Relaxed structures from a DFT study of the aqueous cleavage of the Si-O bond of Si(OH)3-OSi(OH)3 (a cluster model of SiO2) by HF2⁻; no further explicit waters

They can include metastable forms and fragments. Learned potentials proposed many of the starting structures.

The reactants' complex (2 F, 7 H, 7 O and 2 Si atoms, charge -1, singlet), relaxed in B3LYP-D4 in a continuum of water:
18
pbc="F F F"
O 1.966 2.608 0.144
Si 1.136 1.286 -0.316
O 0.224 1.647 -1.627
O 2.289 0.173 -0.637
O 0.161 0.754 0.883
Si -0.897 -0.4 1.336
O -2.205 -0.384 0.352
O -0.165 -1.864 1.343
O -1.361 -0.025 2.851
F -1.022 -0.746 -2.077
F 0.711 -1.986 -1.249
H 1.486 3.419 0.368
H -0.336 0.91 -1.957
H 1.944 -0.708 -0.898
H -2.007 -0.53 -0.6
H 0.214 -2.14 0.48
H -1.981 -0.604 3.318
H -0.157 -1.41 -1.713

The products' complex (2 F, 7 H, 7 O and 2 Si atoms, charge -1, singlet), relaxed in B3LYP-D4 in a continuum of water:
18
pbc="F F F"
O -1.179 -3.203 -0.75
Si -0.607 -1.755 -0.248
O -1.875 -0.743 -0.064
O 0.289 -1.963 1.081
O 0.281 -1.117 -1.492
Si 0.372 2.264 -0.232
O -1.036 1.836 0.507
O 0.35 1.593 -1.708
O 1.654 1.975 0.686
F 1.711 -0.116 1.953
F 0.35 3.847 -0.518
H -1.538 -3.82 -0.095
H -1.688 0.19 0.186
H 0.867 -1.201 1.446
H -1.143 2.027 1.453
H 0.35 0.605 -1.751
H 1.695 1.091 1.232
H 1.147 -1.509 -1.686

An intermediate (2 F, 7 H, 7 O and 2 Si atoms, charge -1, singlet), relaxed in B3LYP-D4 in a continuum of water:
18
pbc="F F F"
O 0.284 -2.475 1.073
Si -0.852 -1.325 0.79
O -2.197 -2.229 0.509
O -1.102 -0.381 2.118
O -0.441 -0.382 -0.446
Si 0.132 1.215 -0.802
O -0.515 1.818 0.636
O 1.743 0.625 -0.802
O -0.719 1.288 -2.243
F 0.78 2.778 -1.165
F 2.604 -1.454 0.035
H 1.189 -2.235 0.783
H -3.052 -1.774 0.522
H -0.946 0.563 1.886
H -0.326 2.753 0.799
H 2.424 1.294 -0.969
H -1.245 0.49 -2.392
H 2.239 -0.568 -0.333
